Relaxed structures: Zn2SnSe4

In Zn2SnSe4, every Sn atom was replaced by Ti, Hf or Pb. Each began in the structure of Zn2SnSe4, and the atoms and the lattice relaxed within its symmetry.

Zn2SnSe4 (I-42m), relaxed in PBEsol (VASP):
{"group": "I-42m", "cell": {"a": 5.596, "c": 11.146}, "sites": [["Se", "8i", 0.225, 0.225, 0.6213], ["Sn", "2a", 0, 0, 0], ["Zn", "4d", 0, 0.5, 0.25]]}

Zn2SnSe4 (I-42m), relaxed in r2SCAN (GPAW):
{"group": "I-42m", "cell": {"a": 5.669, "c": 11.187}, "sites": [["Se", "8i", 0.2322, 0.2322, 0.6232], ["Sn", "2a", 0, 0, 0], ["Zn", "4d", 0, 0.5, 0.25]]}

Zn2SnSe4 (I-42m), relaxed in MS1 (VASP):
{"group": "I-42m", "cell": {"a": 5.691, "c": 11.304}, "sites": [["Se", "8i", 0.2334, 0.2334, 0.6237], ["Sn", "2a", 0, 0, 0], ["Zn", "4d", 0, 0.5, 0.25]]}

Zn2SnSe4 (I-42m), relaxed in ωB97X (VASP):
{"group": "I-42m", "cell": {"a": 5.731, "c": 11.203}, "sites": [["Se", "8i", 0.2384, 0.2384, 0.6229], ["Sn", "2a", 0, 0, 0], ["Zn", "4d", 0, 0.5, 0.25]]}

Zn2TiSe4 (I-42m), relaxed in MS1 (VASP):
{"group": "I-42m", "cell": {"a": 5.68, "c": 11.039}, "sites": [["Se", "8i", 0.2487, 0.2487, 0.6198], ["Ti", "2a", 0, 0, 0], ["Zn", "4d", 0, 0.5, 0.25]]}

Zn2HfSe4 (I-42m), relaxed in MS1 (VASP):
{"group": "I-42m", "cell": {"a": 5.69, "c": 11.427}, "sites": [["Hf", "2a", 0, 0, 0], ["Se", "8i", 0.241, 0.241, 0.6238], ["Zn", "4d", 0, 0.5, 0.25]]}

Zn2PbSe4 (I-42m), relaxed in r2SCAN (GPAW):
{"group": "I-42m", "cell": {"a": 5.637, "c": 11.558}, "sites": [["Pb", "2a", 0, 0, 0], ["Se", "8i", 0.2216, 0.2216, 0.6272], ["Zn", "4d", 0, 0.5, 0.25]]}

Zn2PbSe4 (I-42m), relaxed in MS1 (VASP):
{"group": "I-42m", "cell": {"a": 5.688, "c": 11.671}, "sites": [["Pb", "2a", 0, 0, 0], ["Se", "8i", 0.2251, 0.2251, 0.628], ["Zn", "4d", 0, 0.5, 0.25]]}

Zn2PbSe4 (I-42m), relaxed in ωB97X (VASP):
{"group": "I-42m", "cell": {"a": 5.723, "c": 11.475}, "sites": [["Pb", "2a", 0, 0, 0], ["Se", "8i", 0.2311, 0.2311, 0.6259], ["Zn", "4d", 0, 0.5, 0.25]]}

Zn2PbSe4 (I-42m), held on the lattice of Zn2SnSe4, relaxed in PBEsol (VASP):
{"group": "I-42m", "cell": {"a": 5.596, "c": 11.146}, "sites": [["Pb", "2a", 0, 0, 0], ["Se", "8i", 0.211, 0.211, 0.624], ["Zn", "4d", 0, 0.5, 0.25]]}

Zn2PbSe4 (I-42m), held on the lattice of Zn2SnSe4, relaxed in MS1 (VASP):
{"group": "I-42m", "cell": {"a": 5.691, "c": 11.305}, "sites": [["Pb", "2a", 0, 0, 0], ["Se", "8i", 0.2221, 0.2221, 0.6263], ["Zn", "4d", 0, 0.5, 0.25]]}
